Relaxed structures from a DFT study of these cases:
- atomic F on the Al/Ir-terminated IrAl(110) surface; 2.0 F atoms/nm²
- subsurface interstitial F under the Al/Ir-terminated IrAl(110) surface; 2.0 F atoms/nm²
- inward diffusion of F at the Al/Ir-terminated IrAl(110) surface; 2.0 F atoms/nm²
- outward diffusion of F at the Al/Ir-terminated IrAl(110) surface; 2.0 F atoms/nm²
- the transition state for diffusion of F into the Al/Ir-terminated IrAl(110) surface; 2.0 F atoms/nm²

They can include metastable forms, forms that only their symmetry keeps from distorting, and reference structures, such as a clean host or a free molecule. Many lattices were held, and may come from another functional. Learned potentials proposed many of the starting structures, and made any amorphous part.

A slab (24 Al, 1 F and 24 Ir atoms), relaxed in rev-vdW-DF2 with the first 16 atoms held:
49
Lattice="7.3646 0 0 -2.4549 6.9434 0 0 0 24.1" pbc="T T F"
Al 3.682 0 5.5
Ir 6.137 0.868 5.5
Al 1.227 1.736 5.5
Ir 3.682 2.604 5.5
Al -1.227 3.472 5.5
Ir 1.227 4.34 5.5
Al 3.682 5.207 5.5
Ir -1.227 6.075 5.5
Al 0 0 7.626
Ir 2.455 0.868 7.626
Al 4.91 1.736 7.626
Ir 0 2.604 7.626
Al 2.455 3.472 7.626
Ir 4.91 4.34 7.626
Al 0 5.207 7.626
Ir 2.455 6.075 7.626
Al 1.227 1.735 9.736
Ir 3.681 2.603 9.748
Al 6.136 3.47 9.736
Al 3.681 5.206 9.736
Al 1.227 6.942 9.736
Ir 6.138 0.865 9.751
Ir 1.225 4.34 9.751
Ir -1.228 6.074 9.757
Ir 2.453 0.865 11.859
Al 4.913 1.731 11.888
Ir -0.001 2.602 11.852
Al 2.45 3.472 11.888
Ir 4.91 4.339 11.859
Al -0.009 5.212 11.907
Ir 2.454 6.073 11.852
Al -2.447 6.935 11.907
Ir 6.14 0.864 13.944
Ir 3.683 2.603 13.917
Ir 1.225 4.34 13.944
Al 1.219 1.738 14.02
Al -1.219 3.466 14.019
Al 3.676 5.213 14.019
Ir -1.228 6.073 14.015
Al 1.233 6.936 14.019
Ir 2.528 0.969 15.985
Ir 0.001 2.606 16.023
Ir 4.835 4.232 15.983
Ir 2.457 6.077 16.023
Al 4.951 1.706 16.328
Al 2.415 3.499 16.328
Al -0.01 5.217 16.352
Al -2.44 6.935 16.353
F -1.238 6.058 17.635

A slab (24 Al, 1 F and 24 Ir atoms), relaxed in rev-vdW-DF2 with the first 16 atoms held:
49
Lattice="7.3646 0 0 -2.4549 6.9434 0 0 0 24.1" pbc="T T F"
Al 3.682 0 5.5
Ir 6.137 0.868 5.5
Al 1.227 1.736 5.5
Ir 3.682 2.604 5.5
Al -1.227 3.472 5.5
Ir 1.227 4.34 5.5
Al 3.682 5.207 5.5
Ir -1.227 6.075 5.5
Al 0 0 7.626
Ir 2.455 0.868 7.626
Al 4.91 1.736 7.626
Ir 0 2.604 7.626
Al 2.455 3.472 7.626
Ir 4.91 4.34 7.626
Al 0 5.207 7.626
Ir 2.455 6.075 7.626
Ir 6.136 0.867 9.749
Al 1.227 1.735 9.74
Ir 3.683 2.602 9.749
Al -1.227 3.471 9.739
Ir 1.229 4.337 9.747
Al 3.682 5.206 9.74
Ir -1.229 6.075 9.747
Al 1.227 6.942 9.739
Al 7.356 0.004 11.901
Ir 2.453 0.863 11.853
Al 4.91 1.735 11.897
Ir 0.002 2.606 11.853
Al 2.463 3.465 11.901
Ir 4.913 4.341 11.853
Al -0.001 5.206 11.886
Ir 2.452 6.071 11.853
Ir 6.14 0.865 13.944
Ir 3.679 2.605 13.944
Ir 1.22 4.344 13.939
Ir -1.22 6.07 13.939
Al 3.692 0.014 14.037
Al 1.227 1.735 14.03
Al 6.126 3.457 14.038
Al 3.683 5.207 14.03
Ir 2.463 0.875 16.016
Ir -0.008 2.593 16.017
Ir 4.903 4.328 16.018
Ir 2.459 6.084 16.016
Al 2.45 3.473 16.26
Al -0.001 5.206 16.252
Al -2.45 6.939 16.259
Al 4.907 1.736 16.771
F 4.909 1.725 18.466

A slab (24 Al, 1 F and 24 Ir atoms), relaxed in rev-vdW-DF2 with the first 16 atoms held:
49
Lattice="7.3646 0 0 -2.4549 6.9434 0 0 0 24.1" pbc="T T F"
Al 3.682 0 5.5
Ir 6.137 0.868 5.5
Al 1.227 1.736 5.5
Ir 3.682 2.604 5.5
Al -1.227 3.472 5.5
Ir 1.227 4.34 5.5
Al 3.682 5.207 5.5
Ir -1.227 6.075 5.5
Al 0 0 7.626
Ir 2.455 0.868 7.626
Al 4.91 1.736 7.626
Ir 0 2.604 7.626
Al 2.455 3.472 7.626
Ir 4.91 4.34 7.626
Al 0 5.207 7.626
Ir 2.455 6.075 7.626
Ir 6.143 0.857 9.738
Al 1.232 1.741 9.748
Ir 3.686 2.61 9.746
Ir 1.233 4.345 9.746
Ir -1.239 6.077 9.738
Al 6.13 3.48 9.75
Al 3.682 5.206 9.762
Al 1.238 6.94 9.75
Ir 2.463 0.86 11.826
Al 4.955 1.703 11.841
Ir -0.009 2.608 11.826
Al -0.046 5.239 11.841
Al 0.016 0.022 11.901
Al 2.458 3.475 11.914
Ir 4.895 4.354 11.906
Ir 2.475 6.066 11.907
Ir 3.812 2.435 13.837
Ir 1.025 4.405 13.837
Ir 6.23 0.953 13.98
Al 1.275 1.803 14.049
Ir -1.177 6.191 13.98
Al 6.073 3.562 14.123
Al 1.335 6.913 14.123
Al 3.821 5.403 14.19
F 2.876 4.068 15.093
Ir 2.571 1.068 16.078
Ir 0.15 2.779 16.078
Al 0.155 0.218 16.285
Ir 5.205 4.603 16.262
Ir 2.606 6.442 16.262
Al 5.014 2.007 16.355
Al 0.222 5.396 16.355
Al 2.546 3.599 16.873

A slab (24 Al, 1 F and 24 Ir atoms), relaxed in rev-vdW-DF2 with the first 16 atoms held:
49
Lattice="7.3646 0 0 -2.4549 6.9434 0 0 0 24.1" pbc="T T F"
Al 3.682 0 5.5
Ir 6.137 0.868 5.5
Al 1.227 1.736 5.5
Ir 3.682 2.604 5.5
Al -1.227 3.472 5.5
Ir 1.227 4.34 5.5
Al 3.682 5.207 5.5
Ir -1.227 6.075 5.5
Al 0 0 7.626
Ir 2.455 0.868 7.626
Al 4.91 1.736 7.626
Ir 0 2.604 7.626
Al 2.455 3.472 7.626
Ir 4.91 4.34 7.626
Al 0 5.207 7.626
Ir 2.455 6.075 7.626
Ir 6.117 0.866 9.733
Ir 3.677 2.612 9.747
Ir 1.237 4.337 9.747
Ir -1.222 6.056 9.733
Al 1.226 1.733 9.751
Al 6.127 3.469 9.754
Al 3.673 5.194 9.766
Al 1.229 6.932 9.754
Ir 2.453 0.819 11.846
Ir -0.045 2.585 11.846
Al 4.891 6.916 11.764
Al 4.868 1.732 11.9
Al 2.434 3.441 11.914
Ir 4.906 4.338 11.914
Al 0.011 5.166 11.9
Ir 2.456 6.071 11.914
F 0.241 0.339 13.636
Ir 3.56 2.552 14.002
Ir 1.221 4.207 14.002
Ir 5.681 0.92 14.13
Al 6.099 3.305 14.124
Al 3.594 5.08 14.116
Ir -1.025 5.662 14.13
Al 1.084 6.851 14.124
Al 1.259 1.78 14.182
Ir 4.801 4.207 16.137
Ir 2.368 5.928 16.137
Ir 2.295 0.666 16.155
Ir -0.135 2.385 16.155
Al 4.723 1.608 16.437
Al 2.351 3.324 16.36
Al -0.057 4.988 16.437
Al 4.789 6.77 16.57

A slab (24 Al, 1 F and 24 Ir atoms), relaxed in rev-vdW-DF2 with the first 16 atoms held:
49
Lattice="7.3646 0 0 -2.4549 6.9434 0 0 0 24.1" pbc="T T F"
Al 3.682 0 5.5
Ir 6.137 0.868 5.5
Al 1.227 1.736 5.5
Ir 3.682 2.604 5.5
Al -1.227 3.472 5.5
Ir 1.227 4.34 5.5
Al 3.682 5.207 5.5
Ir -1.227 6.075 5.5
Al 0 0 7.626
Ir 2.455 0.868 7.626
Al 4.91 1.736 7.626
Ir 0 2.604 7.626
Al 2.455 3.472 7.626
Ir 4.91 4.34 7.626
Al 0 5.207 7.626
Ir 2.455 6.075 7.626
Al 3.657 0.005 9.724
Ir 6.173 0.899 9.703
Al 3.71 5.171 9.695
Ir -1.239 6.062 9.743
Al 1.207 1.742 9.773
Ir 3.663 2.589 9.759
Al 6.127 3.445 9.775
Ir 1.214 4.332 9.791
Ir 2.615 6.167 11.621
Ir 2.392 0.833 11.871
Al 4.863 1.708 11.934
Ir 4.826 4.265 11.914
Al -0.193 5.138 11.869
Al -2.436 6.906 11.944
Ir -0.046 2.576 11.964
Al 2.391 3.403 11.951
F 1.202 5.537 13.098
Ir 6 0.685 13.989
Ir 3.557 2.463 14.011
Ir -1.401 5.873 14.091
Al 1.1 1.455 14.19
Al 5.982 3.259 14.174
Al 3.575 5.036 14.174
Al 3.522 0.008 14.308
Ir 1.026 3.867 14.432
Ir 4.731 4.086 16.182
Ir 2.278 5.821 16.169
Ir 2.24 0.609 16.26
Ir -0.234 2.251 16.269
Al 4.711 6.664 16.441
Al 4.709 1.49 16.456
Al 2.309 3.183 16.524
Al -0.199 4.957 16.467

A slab (24 Al, 1 F and 24 Ir atoms), relaxed in rev-vdW-DF2 with the first 16 atoms held:
49
Lattice="7.3646 0 0 -2.4549 6.9434 0 0 0 24.1" pbc="T T F"
Al 3.682 0 5.5
Ir 6.137 0.868 5.5
Al 1.227 1.736 5.5
Ir 3.682 2.604 5.5
Al -1.227 3.472 5.5
Ir 1.227 4.34 5.5
Al 3.682 5.207 5.5
Ir -1.227 6.075 5.5
Al 0 0 7.626
Ir 2.455 0.868 7.626
Al 4.91 1.736 7.626
Ir 0 2.604 7.626
Al 2.455 3.472 7.626
Ir 4.91 4.34 7.626
Al 0 5.207 7.626
Ir 2.455 6.075 7.626
Al 1.212 1.759 9.709
Ir -1.261 6.027 9.698
Al 1.254 6.937 9.708
Ir 6.148 0.887 9.762
Ir 3.688 2.612 9.77
Al -1.226 3.489 9.779
Ir 1.242 4.356 9.762
Al 3.699 5.215 9.779
Ir 2.316 0.671 11.637
Al 5.065 1.814 11.893
Ir 0.096 2.639 11.925
Al 2.475 3.646 11.892
Ir 2.457 6.178 11.924
Al 7.334 0.028 11.963
Ir 4.961 4.412 11.97
Al 0.036 5.188 11.963
F 3.345 2.133 12.735
Ir -1.118 6.23 14.017
Ir 6.167 1.034 14.055
Ir 1.374 4.423 14.056
Al 3.789 0.049 14.22
Al 1.238 1.852 14.22
Al -1.075 3.656 14.193
Al 3.806 5.413 14.193
Ir 3.935 2.962 14.585
Ir 2.574 1.037 16.178
Ir 0.115 2.796 16.211
Ir 2.599 6.248 16.213
Ir 5.136 4.659 16.311
Al 0.119 0.232 16.452
Al 0.18 5.397 16.452
Al 5.08 1.89 16.576
Al 2.543 3.684 16.576

A slab (24 Al, 1 F and 24 Ir atoms), relaxed in rev-vdW-DF2 with the first 16 atoms held:
49
Lattice="7.3646 0 0 -2.4549 6.9434 0 0 0 24.1" pbc="T T F"
Al 3.682 0 5.5
Ir 6.137 0.868 5.5
Al 1.227 1.736 5.5
Ir 3.682 2.604 5.5
Al -1.227 3.472 5.5
Ir 1.227 4.34 5.5
Al 3.682 5.207 5.5
Ir -1.227 6.075 5.5
Al 0 0 7.626
Ir 2.455 0.868 7.626
Al 4.91 1.736 7.626
Ir 0 2.604 7.626
Al 2.455 3.472 7.626
Ir 4.91 4.34 7.626
Al 0 5.207 7.626
Ir 2.455 6.075 7.626
Ir 3.648 2.574 9.704
Al -1.203 3.467 9.729
Ir 1.24 4.351 9.741
Al 3.654 5.245 9.696
Al 3.694 0.027 9.773
Ir 6.156 0.882 9.758
Al 1.248 1.727 9.771
Ir -1.214 6.083 9.789
Ir 4.745 4.258 11.627
Al 4.958 1.769 11.933
Ir 0.071 2.627 11.865
Al 2.436 3.51 11.944
Al 0.199 5.278 11.862
Ir 2.535 6.155 11.913
Al 0.068 0.059 11.959
Ir 2.502 0.896 11.962
F -1.163 4.847 13.093
Ir 6.254 1.015 14.011
Ir 3.818 2.785 13.99
Ir 1.412 4.54 14.093
Al 3.828 0.209 14.17
Al 1.348 2.016 14.19
Al 3.801 5.379 14.162
Al -1.072 3.46 14.321
Ir -1.045 6.549 14.417
Ir 5.084 4.601 16.17
Ir 2.635 6.331 16.174
Ir 2.686 1.22 16.264
Ir 0.218 2.868 16.266
Al 2.655 3.752 16.436
Al 0.145 0.295 16.517
Al 5.106 1.985 16.459
Al 0.195 5.466 16.454

A slab (24 Al, 1 F and 24 Ir atoms), relaxed in rev-vdW-DF2 with the first 16 atoms held:
49
Lattice="7.3646 0 0 -2.4549 6.9434 0 0 0 24.1" pbc="T T F"
Al 3.682 0 5.5
Ir 6.137 0.868 5.5
Al 1.227 1.736 5.5
Ir 3.682 2.604 5.5
Al -1.227 3.472 5.5
Ir 1.227 4.34 5.5
Al 3.682 5.207 5.5
Ir -1.227 6.075 5.5
Al 0 0 7.626
Ir 2.455 0.868 7.626
Al 4.91 1.736 7.626
Ir 0 2.604 7.626
Al 2.455 3.472 7.626
Ir 4.91 4.34 7.626
Al 0 5.207 7.626
Ir 2.455 6.075 7.626
Ir 6.136 0.868 9.747
Al 1.227 1.735 9.739
Ir 3.681 2.603 9.748
Al -1.228 3.471 9.74
Ir 1.228 4.338 9.749
Al 3.682 5.207 9.739
Ir -1.226 6.074 9.747
Al 1.227 6.943 9.74
Al 0 0 11.886
Ir 2.453 0.865 11.853
Al 4.902 1.742 11.901
Ir -0.001 2.6 11.853
Al 2.456 3.472 11.898
Ir 4.912 4.343 11.852
Al 0.009 5.202 11.901
Ir 2.458 6.078 11.852
Ir 6.146 0.865 13.938
Ir 3.687 2.604 13.944
Ir 1.227 4.344 13.944
Ir -1.233 6.083 13.939
Al 3.684 0.002 14.029
Al 1.24 1.753 14.036
Al -1.226 3.474 14.028
Al 3.674 5.195 14.037
Ir 2.462 0.881 16.015
Ir 0.01 2.616 16.015
Ir 4.907 4.335 16.015
Ir 2.453 6.071 16.016
Al 0.004 0.005 16.253
Al 4.917 1.735 16.259
Al -0.002 5.215 16.26
Al 2.455 3.472 16.757
F 2.463 3.471 18.453

A slab (24 Al, 1 F and 24 Ir atoms), relaxed in rev-vdW-DF2 with the first 16 atoms held:
49
Lattice="7.3646 0 0 -2.4549 6.9434 0 0 0 24.1" pbc="T T F"
Al 3.682 0 5.5
Ir 6.137 0.868 5.5
Al 1.227 1.736 5.5
Ir 3.682 2.604 5.5
Al -1.227 3.472 5.5
Ir 1.227 4.34 5.5
Al 3.682 5.207 5.5
Ir -1.227 6.075 5.5
Al 0 0 7.626
Ir 2.455 0.868 7.626
Al 4.91 1.736 7.626
Ir 0 2.604 7.626
Al 2.455 3.472 7.626
Ir 4.91 4.34 7.626
Al 0 5.207 7.626
Ir 2.455 6.075 7.626
Al 3.683 0.001 9.739
Ir 6.14 0.867 9.748
Al 1.228 1.736 9.74
Ir 3.681 2.605 9.747
Al -1.227 3.472 9.739
Ir 1.228 4.341 9.749
Al 3.683 5.208 9.741
Ir -1.226 6.076 9.749
Ir 2.459 0.871 11.853
Al 4.911 1.736 11.887
Ir -0.002 2.6 11.853
Al 2.448 3.477 11.902
Ir 4.909 4.335 11.853
Al 0.001 5.207 11.899
Ir 2.458 6.079 11.853
Al -2.446 6.937 11.902
Ir 6.131 0.874 13.941
Ir 3.691 2.598 13.94
Ir 1.233 4.337 13.944
Ir -1.229 6.077 13.945
Al 1.228 1.736 14.032
Al -1.215 3.486 14.039
Al 3.684 5.207 14.031
Al 1.218 6.928 14.038
Ir 2.454 0.86 16.018
Ir 0.009 2.619 16.02
Ir 4.922 4.35 16.018
Ir 2.448 6.068 16.017
Al 7.36 0.007 16.259
Al 4.914 1.738 16.256
Al 2.465 3.47 16.262
Al 0.004 5.207 16.781
F 0.004 5.237 18.475
